Relaxed structures from a DFT study of the coincidence interface of Si-terminated NiSi2(111) with N-terminated TiN(111)

They can include metastable forms and reference structures, such as a clean host or a free molecule. Learned potentials proposed many of the starting structures, and made any amorphous part.

A periodic cell (N48Ni36Si72Ti36), relaxed in r2SCAN with the first 45 atoms held:
192
Lattice="9.52 3.2978 0 -7.616 6.5957 0 -0.0978 -0.2688 24.8727" pbc="T T T"
Si -4.966 4.683 0.434
Si 1.017 1.518 0.646
Si -1.173 4.391 0.636
Si 2.382 4.846 0.635
Si 6.548 4.563 1.077
Si 0.593 7.957 1.073
Si -2.999 8.108 1.076
Ni -3.122 3.54 1.614
Ni -4.897 6.844 1.618
Ni 2.638 6.952 1.617
Ni 0.749 3.582 1.833
Ni 8.437 3.521 1.851
Ni 4.571 3.67 1.855
Ni -1.241 6.851 1.875
Si -1.134 2.449 2.367
Si 2.672 2.514 2.377
Si 6.46 2.485 2.429
Si 0.704 5.78 2.38
Si -3.072 5.697 2.455
Si 4.489 5.834 2.456
Si 2.731 9.105 2.461
Ti 0.23 1.734 23.05
Ti 2.212 3.739 23.035
Ti -0.53 4.455 23.022
Ti 3.134 1.023 23.177
Ti -2.58 2.3 23.172
Ti 7.956 2.834 23.238
Ti 5.018 3.283 23.237
Ti -3.425 4.989 23.152
Ti -6.394 5.539 23.166
Ti 4.136 5.991 23.174
Ti 1.374 6.605 23.181
Ti -1.523 7.114 23.209
N 1.815 2.122 24.213
N -0.968 2.896 24.206
N 1.079 4.915 24.205
N 4.733 1.567 24.271
N 6.617 3.94 24.275
N -1.768 5.422 24.339
N 0.097 7.712 24.271
N 0.018 0.171 24.375
N -3.869 3.402 24.424
N 3.673 4.339 24.371
N -4.79 5.954 24.423
N 2.978 7.175 24.434
Si -3.108 3.573 3.919
Si -4.943 6.859 3.921
Si 2.647 6.924 3.92
Si 0.738 3.586 4.043
Si 4.515 3.638 4.061
Si 8.41 3.587 4.06
Si -1.197 6.839 4.074
Ni 2.653 2.446 4.775
Ni -1.208 2.501 4.767
Ni 6.444 2.493 4.77
Ni -3.1 5.74 4.829
Ni 0.765 5.816 4.769
Ni 4.514 5.835 4.825
Ni 2.695 9.084 4.837
Si 0.724 1.402 5.53
Si -1.157 4.69 5.53
Si 2.632 4.674 5.526
Si 6.423 4.704 5.535
Si -3.074 7.957 5.549
Si 0.753 7.999 5.539
Si -4.974 4.687 5.635
Si -1.195 2.497 7.097
Si 2.637 2.473 7.103
Si 6.435 2.493 7.109
Si -3.1 5.768 7.139
Si 0.735 5.802 7.094
Si 4.524 5.814 7.133
Si 2.659 9.08 7.145
Ni 2.622 4.676 7.844
Ni 0.709 1.406 7.851
Ni -1.165 4.701 7.851
Ni 6.422 4.702 7.858
Ni -3.082 7.966 7.885
Ni 0.73 7.995 7.864
Ni -4.974 4.683 8.001
Si 4.53 3.587 8.625
Si 8.328 3.604 8.637
Si -3.046 3.587 8.709
Si 0.72 3.594 8.654
Si -5.017 6.906 8.693
Si -1.166 6.889 8.657
Si 2.616 6.87 8.675
Si 0.687 1.415 10.221
Si -1.167 4.716 10.211
Si 2.622 4.69 10.2
Si 6.414 4.703 10.213
Si -3.113 7.98 10.228
Si 0.731 7.991 10.209
Si -4.985 4.692 10.326
Ni 0.718 3.627 10.939
Ni 4.512 3.583 10.9
Ni 8.297 3.596 10.91
Ni -3.001 3.58 11.029
Ni -5.048 6.924 11.004
Ni -1.168 6.903 10.964
Ni 2.613 6.858 10.977
Si 6.382 2.513 11.744
Si -3.113 5.837 11.748
Si 2.617 2.541 11.819
Si 0.709 5.81 11.83
Si 4.538 5.773 11.763
Si 2.564 9.055 11.801
Si -1.083 2.455 11.985
Si 8.186 3.513 13.286
Si 4.459 3.598 13.338
Si 0.782 3.756 13.315
Si -3.191 3.849 13.402
Si -1.271 6.987 13.364
Si 2.54 6.832 13.458
Si -5.293 7.006 13.481
Ni 0.141 1.741 13.993
Ni 6.34 2.531 13.993
Ni 4.627 5.701 13.996
Ni -3.202 6.107 13.964
Ni 2.585 2.653 14.105
Ni 0.51 5.834 14.096
Ni 2.319 9.064 14.064
Ni -5.134 4.726 14.268
Si 4.504 1.583 15.087
Si -1.484 2.799 15.141
Si 0.431 7.927 15.092
Si 6.351 4.386 15.248
Si -1.517 5.18 15.197
Si 2.261 3.857 16.029
Si 0.449 1.587 16.108
Si -6.212 5.485 16.095
Si 4.246 6.136 16.082
N 4.704 1.654 16.859
N -0.857 2.615 16.902
N 3.704 4.53 16.895
N -1.849 5.447 16.91
N 3.017 7.206 16.931
N 0.124 7.751 16.855
N 0.208 0.046 16.952
N 1.847 2.286 16.965
N 6.615 3.916 16.957
N 1.09 4.858 16.96
N -3.904 3.256 17.089
N -4.844 6.027 17.077
Ti 6.365 2.169 18.007
Ti -0.253 6.05 17.97
Ti -3.162 6.579 17.983
Ti -2.26 3.826 18.096
Ti -1.333 1.054 18.174
Ti 3.555 2.717 18.18
Ti 0.601 3.355 18.232
Ti 5.399 4.894 18.217
Ti 1.568 8.265 18.183
Ti 1.665 0.584 18.341
Ti -5.012 4.422 18.335
Ti 2.521 5.549 18.269
N -1.555 7.145 19.295
N 3.253 1.097 19.41
N 0.3 1.661 19.419
N -2.545 2.185 19.396
N 7.917 2.746 19.382
N 5.09 3.262 19.402
N 2.24 3.853 19.407
N -0.642 4.432 19.35
N -3.43 4.959 19.399
N 1.259 6.64 19.39
N -6.344 5.521 19.472
N 4.125 6.041 19.473
Ti 4.773 1.636 20.648
Ti 1.925 2.209 20.648
Ti -0.953 2.743 20.624
Ti 0.957 4.988 20.617
Ti -1.886 5.507 20.574
Ti 0.035 7.721 20.634
Ti 0.004 0.007 20.67
Ti -3.814 3.283 20.672
Ti 6.644 3.839 20.668
Ti 3.817 4.415 20.676
Ti -4.701 6.048 20.67
Ti 2.867 7.189 20.697
N 0.635 3.316 21.805
N 1.586 0.547 21.876
N -1.322 1.118 21.892
N 3.53 2.701 21.892
N -2.214 3.885 21.853
N -5.061 4.409 21.924
N 5.39 4.93 21.93
N 2.562 5.504 21.877
N -0.279 6.104 21.873
N -3.123 6.6 21.911
N 1.578 8.277 21.929
N 6.358 2.201 21.953

A periodic cell (N48Ni36Si72Ti36), relaxed in r2SCAN with the first 45 atoms held:
192
Lattice="9.52 3.2978 0 -7.616 6.5957 0 -0.0978 -0.2688 24.8727" pbc="T T T"
Si -4.966 4.683 0.434
Si 1.017 1.518 0.646
Si -1.173 4.391 0.636
Si 2.382 4.846 0.635
Si 6.548 4.563 1.077
Si 0.593 7.957 1.073
Si -2.999 8.108 1.076
Ni -3.122 3.54 1.614
Ni -4.897 6.844 1.618
Ni 2.638 6.952 1.617
Ni 0.749 3.582 1.833
Ni 8.437 3.521 1.851
Ni 4.571 3.67 1.855
Ni -1.241 6.851 1.875
Si -1.134 2.449 2.367
Si 2.672 2.514 2.377
Si 6.46 2.485 2.429
Si 0.704 5.78 2.38
Si -3.072 5.697 2.455
Si 4.489 5.834 2.456
Si 2.731 9.105 2.461
Ti 0.23 1.734 23.05
Ti 2.212 3.739 23.035
Ti -0.53 4.455 23.022
Ti 3.134 1.023 23.177
Ti -2.58 2.3 23.172
Ti 7.956 2.834 23.238
Ti 5.018 3.283 23.237
Ti -3.425 4.989 23.152
Ti -6.394 5.539 23.166
Ti 4.136 5.991 23.174
Ti 1.374 6.605 23.181
Ti -1.523 7.114 23.209
N 1.815 2.122 24.213
N -0.968 2.896 24.206
N 1.079 4.915 24.205
N 4.733 1.567 24.271
N 6.617 3.94 24.275
N -1.768 5.422 24.339
N 0.097 7.712 24.271
N 0.018 0.171 24.375
N -3.869 3.402 24.424
N 3.673 4.339 24.371
N -4.79 5.954 24.423
N 2.978 7.175 24.434
Si -3.117 3.574 3.914
Si -4.947 6.856 3.922
Si 2.646 6.919 3.921
Si 0.733 3.593 4.043
Si 4.513 3.627 4.057
Si 8.406 3.594 4.053
Si -1.193 6.839 4.073
Ni 2.647 2.443 4.77
Ni -1.225 2.509 4.754
Ni 6.454 2.498 4.76
Ni -3.1 5.741 4.824
Ni 0.766 5.82 4.787
Ni 4.513 5.813 4.82
Ni 2.681 9.082 4.824
Si 0.709 1.406 5.508
Si -1.158 4.691 5.534
Si 2.628 4.669 5.534
Si 6.423 4.699 5.547
Si -3.063 7.965 5.525
Si -4.983 4.674 5.592
Si 0.748 8.001 5.555
Si -1.209 2.505 7.083
Si 2.633 2.474 7.092
Si 6.451 2.501 7.101
Si -3.097 5.768 7.125
Si 0.733 5.805 7.113
Si 4.52 5.787 7.125
Si 2.64 9.077 7.126
Ni 0.684 1.413 7.808
Ni -3.052 7.984 7.841
Ni -4.995 4.659 7.918
Ni -1.169 4.701 7.861
Ni 2.616 4.662 7.862
Ni 6.428 4.695 7.888
Ni 0.727 8.002 7.897
Si -5.005 6.903 8.542
Si 4.525 3.577 8.648
Si -3.075 3.599 8.677
Si 0.709 3.582 8.662
Si 8.336 3.606 8.677
Si -1.171 6.891 8.675
Si 2.616 6.861 8.675
Si 0.691 1.403 10.175
Si 2.606 4.646 10.23
Si -5.011 4.669 10.242
Si -1.197 4.704 10.224
Si 6.414 4.701 10.237
Si -3.08 7.988 10.192
Si 0.718 8 10.255
Ni -5.017 6.909 10.726
Ni 4.513 3.574 10.937
Ni -3.081 3.616 10.985
Ni 0.692 3.573 10.962
Ni 8.324 3.618 10.991
Ni 2.596 6.842 10.966
Ni -1.183 6.879 10.988
Si 2.621 2.42 11.839
Si -1.203 2.504 11.829
Si 6.39 2.491 11.771
Si -6.843 5.791 11.786
Si 0.691 5.766 11.837
Si 4.527 5.766 11.752
Si -3.204 5.87 11.782
Ni -5.106 6.885 13.088
Si 0.665 3.632 13.316
Si 8.219 3.547 13.369
Si -2.954 3.68 13.417
Si 4.55 3.653 13.414
Si 2.546 6.705 13.367
Si -1.196 6.907 13.404
Ni 6.379 2.452 14.003
Ni -3.081 5.929 14.021
Ni 4.644 5.864 13.994
Si 0.824 1.27 14.121
Ni -1.208 2.456 14.14
Ni 2.631 2.727 14.105
Ni 0.593 5.733 14.124
Ni 2.378 8.885 14.064
Si -5.003 4.846 14.23
Si 4.464 1.515 15.036
Si 6.508 4.429 15.144
Si -1.397 4.959 15.142
Si 0.466 7.866 15.103
Si 2.246 3.848 16.047
Si 4.221 6.105 16.114
Si 0.299 1.683 16.241
Si -6.295 5.542 16.153
N 4.694 1.639 16.823
N -1.809 5.367 16.836
N 6.638 3.957 16.89
N 3.699 4.53 16.894
N 3.005 7.217 16.932
N 0.134 7.743 16.858
N 0.153 0.071 17.01
N 1.819 2.307 17.006
N 1.094 4.867 16.986
N -0.849 2.653 17.079
N -3.921 3.258 17.088
N -4.881 6.044 17.075
Ti -3.158 6.564 17.94
Ti 6.345 2.165 17.971
Ti -2.242 3.792 18.023
Ti -0.264 6.048 17.957
Ti -1.373 1.058 18.197
Ti 3.553 2.707 18.174
Ti 5.404 4.878 18.204
Ti 1.547 8.27 18.215
Ti 0.615 3.375 18.296
Ti -5.019 4.431 18.33
Ti 2.519 5.561 18.281
Ti 1.66 0.607 18.358
N -1.562 7.142 19.267
N 3.259 1.09 19.407
N -2.555 2.192 19.402
N 7.907 2.743 19.396
N 5.093 3.261 19.39
N 2.26 3.858 19.43
N -0.649 4.439 19.362
N -3.43 4.957 19.377
N 1.255 6.637 19.402
N 0.307 1.658 19.46
N -6.348 5.522 19.479
N 4.127 6.045 19.473
Ti 4.777 1.638 20.63
Ti -0.957 2.744 20.638
Ti 0.965 4.996 20.637
Ti -1.896 5.51 20.562
Ti 0.029 7.716 20.635
Ti 0.01 0.004 20.688
Ti 1.938 2.214 20.668
Ti -3.811 3.284 20.666
Ti 6.645 3.834 20.672
Ti 3.824 4.417 20.675
Ti -4.705 6.053 20.673
Ti 2.87 7.19 20.704
N 0.636 3.317 21.81
N 1.586 0.549 21.882
N -1.326 1.117 21.896
N 3.539 2.702 21.895
N -2.217 3.891 21.853
N -5.059 4.412 21.923
N 5.395 4.933 21.93
N 2.569 5.505 21.882
N -0.284 6.102 21.875
N -3.123 6.602 21.908
N 1.575 8.273 21.931
N 6.358 2.199 21.955

A periodic cell (N48Ni36Si72Ti36), relaxed in r2SCAN with the first 45 atoms held:
192
Lattice="9.52 3.2978 0 -7.616 6.5957 0 -0.0978 -0.2688 24.8727" pbc="T T T"
Si -4.966 4.683 0.434
Si 1.017 1.518 0.646
Si -1.173 4.391 0.636
Si 2.382 4.846 0.635
Si 6.548 4.563 1.077
Si 0.593 7.957 1.073
Si -2.999 8.108 1.076
Ni -3.122 3.54 1.614
Ni -4.897 6.844 1.618
Ni 2.638 6.952 1.617
Ni 0.749 3.582 1.833
Ni 8.437 3.521 1.851
Ni 4.571 3.67 1.855
Ni -1.241 6.851 1.875
Si -1.134 2.449 2.367
Si 2.672 2.514 2.377
Si 6.46 2.485 2.429
Si 0.704 5.78 2.38
Si -3.072 5.697 2.455
Si 4.489 5.834 2.456
Si 2.731 9.105 2.461
Ti 0.23 1.734 23.05
Ti 2.212 3.739 23.035
Ti -0.53 4.455 23.022
Ti 3.134 1.023 23.177
Ti -2.58 2.3 23.172
Ti 7.956 2.834 23.238
Ti 5.018 3.283 23.237
Ti -3.425 4.989 23.152
Ti -6.394 5.539 23.166
Ti 4.136 5.991 23.174
Ti 1.374 6.605 23.181
Ti -1.523 7.114 23.209
N 1.815 2.122 24.213
N -0.968 2.896 24.206
N 1.079 4.915 24.205
N 4.733 1.567 24.271
N 6.617 3.94 24.275
N -1.768 5.422 24.339
N 0.097 7.712 24.271
N 0.018 0.171 24.375
N -3.869 3.402 24.424
N 3.673 4.339 24.371
N -4.79 5.954 24.423
N 2.978 7.175 24.434
Si -3.105 3.584 3.918
Si -4.947 6.867 3.92
Si 2.648 6.933 3.921
Si 0.739 3.596 4.042
Si 4.513 3.647 4.059
Si 8.4 3.603 4.055
Si -1.196 6.849 4.072
Ni -1.208 2.514 4.766
Ni 2.65 2.452 4.775
Ni 6.441 2.503 4.767
Ni -3.099 5.757 4.826
Ni 0.767 5.826 4.767
Ni 4.523 5.846 4.819
Ni 2.677 9.102 4.821
Si 0.721 1.416 5.532
Si -1.157 4.703 5.526
Si 2.636 4.685 5.513
Si 6.427 4.71 5.534
Si 0.747 8.01 5.534
Si -4.987 4.709 5.604
Si -3.074 7.974 5.552
Si -1.191 2.516 7.097
Si 2.634 2.493 7.104
Si 6.434 2.508 7.109
Si -3.108 5.797 7.135
Si 0.733 5.809 7.091
Si 4.537 5.837 7.122
Si 2.629 9.114 7.125
Ni -1.17 4.717 7.844
Ni 2.641 4.695 7.819
Ni 0.703 1.43 7.853
Ni -5.011 4.73 7.934
Ni 6.437 4.713 7.857
Ni -3.082 7.994 7.887
Ni 0.718 8.002 7.855
Si -3.077 3.614 8.624
Si 0.722 3.617 8.63
Si 4.554 3.621 8.637
Si 8.334 3.619 8.641
Si 2.612 6.891 8.646
Si -5.036 6.947 8.69
Si -1.177 6.887 8.664
Si 2.648 4.717 10.164
Si -5.055 4.771 10.246
Si -3.106 8.029 10.224
Si 0.699 7.981 10.198
Si 0.605 1.492 10.304
Si -1.19 4.66 10.255
Si 6.501 4.769 10.27
Ni 8.31 3.537 10.898
Ni 4.557 3.632 10.909
Ni -3.159 3.682 10.862
Ni 0.769 3.69 10.88
Ni 2.597 6.879 10.937
Ni -1.199 6.896 10.96
Ni -5.06 6.996 10.987
Si 6.407 2.514 11.737
Si 4.517 5.81 11.714
Si -3.14 5.876 11.678
Si 2.583 9.077 11.746
Si 2.635 2.619 11.785
Si 0.684 5.817 11.795
Ni -1.177 2.518 12.16
Si -3.071 3.725 13.117
Si 8.263 3.606 13.235
Si 0.648 3.675 13.199
Si 4.554 3.666 13.349
Si 2.504 6.786 13.351
Si -1.258 6.961 13.364
Si -5.177 7.157 13.393
Ni -3.221 6.008 13.912
Ni 0.407 1.594 14.038
Ni 6.42 2.514 13.982
Ni 4.599 5.846 13.981
Ni 2.484 8.982 14.017
Ni 2.629 2.792 14.066
Ni 0.518 5.775 14.071
Si -4.982 4.754 14.33
Si -1.474 2.695 14.563
Si 4.506 1.594 15.036
Si 0.47 7.877 15.081
Si 6.421 4.365 15.239
Si -1.505 5.068 15.161
Si 2.242 3.85 16.035
Si 4.228 6.098 16.118
Si 0.347 1.662 16.158
Si -6.295 5.528 16.162
N 4.699 1.636 16.822
N 0.134 7.742 16.847
N 6.618 3.918 16.948
N 3.7 4.524 16.899
N -1.839 5.406 16.865
N 3.004 7.207 16.932
N 0.167 0.068 16.978
N 1.832 2.294 16.976
N 1.089 4.861 16.978
N -0.836 2.625 17.064
N -3.916 3.248 17.094
N -4.874 6.033 17.08
Ti 6.351 2.152 17.99
Ti -2.232 3.784 18.038
Ti -0.256 6.038 17.956
Ti -3.163 6.567 17.953
Ti -1.346 1.056 18.191
Ti 3.553 2.708 18.171
Ti 5.399 4.883 18.23
Ti 1.545 8.256 18.213
Ti 0.612 3.353 18.27
Ti -5.016 4.425 18.335
Ti 2.519 5.549 18.28
Ti 1.658 0.6 18.351
N -1.561 7.136 19.276
N 3.256 1.089 19.406
N -2.55 2.186 19.403
N 7.911 2.74 19.396
N 5.091 3.254 19.397
N 2.255 3.852 19.424
N -0.646 4.431 19.354
N -3.429 4.95 19.381
N 1.253 6.632 19.398
N 0.307 1.652 19.452
N -6.349 5.519 19.476
N 4.124 6.042 19.477
Ti 4.773 1.634 20.638
Ti -0.958 2.741 20.633
Ti 0.96 4.991 20.625
Ti -1.895 5.508 20.562
Ti 0.03 7.713 20.64
Ti 0.011 -0.001 20.685
Ti 1.935 2.209 20.661
Ti -3.813 3.281 20.672
Ti 6.647 3.831 20.671
Ti 3.821 4.411 20.68
Ti -4.706 6.05 20.671
Ti 2.869 7.185 20.7
N 0.636 3.316 21.808
N 1.586 0.548 21.881
N -1.324 1.115 21.896
N 3.535 2.699 21.895
N -2.215 3.888 21.853
N -5.06 4.41 21.924
N 5.394 4.93 21.931
N 2.566 5.502 21.881
N -0.283 6.099 21.874
N -3.124 6.599 21.909
N 1.576 8.271 21.931
N 6.357 2.197 21.955

A periodic cell (N48Ni36Si72Ti36), relaxed in r2SCAN with the first 45 atoms held:
192
Lattice="9.52 3.2978 0 -7.616 6.5957 0 -0.0978 -0.2688 24.8727" pbc="T T T"
Si -4.966 4.683 0.434
Si 1.017 1.518 0.646
Si -1.173 4.391 0.636
Si 2.382 4.846 0.635
Si 6.548 4.563 1.077
Si 0.593 7.957 1.073
Si -2.999 8.108 1.076
Ni -3.122 3.54 1.614
Ni -4.897 6.844 1.618
Ni 2.638 6.952 1.617
Ni 0.749 3.582 1.833
Ni 8.437 3.521 1.851
Ni 4.571 3.67 1.855
Ni -1.241 6.851 1.875
Si -1.134 2.449 2.367
Si 2.672 2.514 2.377
Si 6.46 2.485 2.429
Si 0.704 5.78 2.38
Si -3.072 5.697 2.455
Si 4.489 5.834 2.456
Si 2.731 9.105 2.461
Ti 0.23 1.734 23.05
Ti 2.212 3.739 23.035
Ti -0.53 4.455 23.022
Ti 3.134 1.023 23.177
Ti -2.58 2.3 23.172
Ti 7.956 2.834 23.238
Ti 5.018 3.283 23.237
Ti -3.425 4.989 23.152
Ti -6.394 5.539 23.166
Ti 4.136 5.991 23.174
Ti 1.374 6.605 23.181
Ti -1.523 7.114 23.209
N 1.815 2.122 24.213
N -0.968 2.896 24.206
N 1.079 4.915 24.205
N 4.733 1.567 24.271
N 6.617 3.94 24.275
N -1.768 5.422 24.339
N 0.097 7.712 24.271
N 0.018 0.171 24.375
N -3.869 3.402 24.424
N 3.673 4.339 24.371
N -4.79 5.954 24.423
N 2.978 7.175 24.434
Si -3.094 3.576 3.918
Si -4.931 6.859 3.921
Si 2.661 6.92 3.918
Si 0.75 3.591 4.041
Si 4.53 3.638 4.06
Si 8.425 3.588 4.058
Si -1.174 6.842 4.071
Ni -1.194 2.504 4.763
Ni 2.662 2.45 4.765
Ni 6.465 2.494 4.77
Ni -3.075 5.75 4.819
Ni 0.785 5.817 4.77
Ni 4.535 5.833 4.824
Ni 2.707 9.075 4.826
Si 0.74 1.396 5.51
Si -1.134 4.692 5.527
Si 2.652 4.676 5.528
Si 6.444 4.703 5.536
Si -3.059 7.969 5.536
Si 0.77 7.997 5.547
Si -4.947 4.691 5.614
Si -1.163 2.497 7.094
Si 2.649 2.486 7.091
Si 6.463 2.494 7.112
Si -3.05 5.788 7.126
Si 0.769 5.804 7.097
Si 4.563 5.816 7.133
Si 2.686 9.059 7.132
Ni 0.731 1.379 7.813
Ni -1.121 4.708 7.843
Ni 2.653 4.684 7.845
Ni 6.46 4.697 7.854
Ni -3.068 7.997 7.858
Ni 0.757 7.984 7.878
Ni -4.916 4.696 7.953
Si 0.756 3.578 8.614
Si 4.549 3.613 8.643
Si 8.356 3.574 8.645
Si -1.153 6.895 8.632
Si 2.666 6.882 8.648
Si -2.981 3.595 8.69
Si -4.98 6.912 8.663
Si 0.703 1.345 10.167
Si 6.474 4.688 10.203
Si -3.105 8.043 10.203
Si -4.873 4.706 10.266
Si 2.575 4.748 10.261
Si -1.015 4.772 10.269
Si 0.769 7.85 10.294
Ni 0.767 3.479 10.851
Ni 8.324 3.532 10.918
Ni 4.547 3.645 10.914
Ni 2.792 6.921 10.904
Ni -1.26 6.962 10.895
Ni -2.888 3.569 10.974
Ni -5.001 6.934 10.968
Si 6.402 2.513 11.738
Si -3.07 5.827 11.687
Si 4.627 5.809 11.724
Si 2.629 9.051 11.734
Si 2.689 2.57 11.782
Ni 0.744 5.811 11.815
Si -0.998 2.393 11.941
Si 0.851 3.824 13.147
Si -1.077 6.866 13.247
Si 8.304 3.432 13.286
Si -2.999 3.73 13.273
Si 2.454 6.739 13.269
Si 4.548 3.653 13.363
Si -5.188 7.142 13.371
Ni -3.173 6.045 13.907
Ni 0.207 1.742 13.97
Ni 6.415 2.47 13.986
Ni 4.627 5.849 13.975
Ni 2.533 8.991 14.015
Ni 2.631 2.734 14.072
Si -4.955 4.764 14.314
Ni 0.542 5.756 14.312
Si 4.517 1.569 15.051
Si -1.462 2.792 15.101
Si 0.449 7.878 15.13
Si -1.541 5.194 15.228
Si 6.435 4.327 15.255
Si 2.255 3.856 16.018
Si 0.444 1.596 16.102
Si 4.228 6.095 16.108
Si -6.268 5.498 16.162
N 4.693 1.639 16.84
N -0.862 2.615 16.898
N 3.699 4.522 16.893
N 1.082 4.868 16.945
N -1.869 5.445 16.934
N 3.005 7.198 16.932
N 0.125 7.762 16.886
N 0.186 0.055 16.956
N 1.843 2.292 16.957
N 6.613 3.902 16.97
N -3.916 3.246 17.094
N -4.867 6.027 17.089
Ti 6.351 2.16 18.016
Ti -0.264 6.048 17.987
Ti -3.179 6.584 17.985
Ti -2.268 3.82 18.101
Ti -1.338 1.056 18.18
Ti 3.55 2.714 18.172
Ti 0.592 3.36 18.223
Ti 5.399 4.887 18.227
Ti 1.552 8.257 18.219
Ti -5.017 4.418 18.34
Ti 2.512 5.546 18.276
Ti 1.653 0.596 18.356
N -1.563 7.142 19.302
N 3.248 1.096 19.413
N 0.293 1.664 19.42
N -2.55 2.184 19.4
N 7.909 2.747 19.394
N 5.084 3.259 19.404
N 2.236 3.851 19.404
N -0.647 4.43 19.352
N -3.437 4.956 19.401
N 1.251 6.635 19.401
N -6.35 5.521 19.479
N 4.119 6.039 19.477
Ti 4.767 1.634 20.647
Ti 1.922 2.211 20.647
Ti -0.955 2.742 20.624
Ti 0.954 4.987 20.617
Ti -1.892 5.506 20.575
Ti 0.033 7.721 20.646
Ti 0.002 0.009 20.679
Ti -3.819 3.277 20.675
Ti 6.641 3.839 20.671
Ti 3.815 4.41 20.677
Ti -4.706 6.045 20.673
Ti 2.861 7.187 20.701
N 0.633 3.316 21.807
N 1.585 0.548 21.878
N -1.325 1.119 21.895
N 3.528 2.7 21.893
N -2.217 3.884 21.854
N -5.062 4.408 21.927
N 5.387 4.928 21.933
N 2.56 5.502 21.878
N -0.282 6.102 21.876
N -3.126 6.599 21.913
N 1.576 8.277 21.933
N 6.355 2.2 21.956
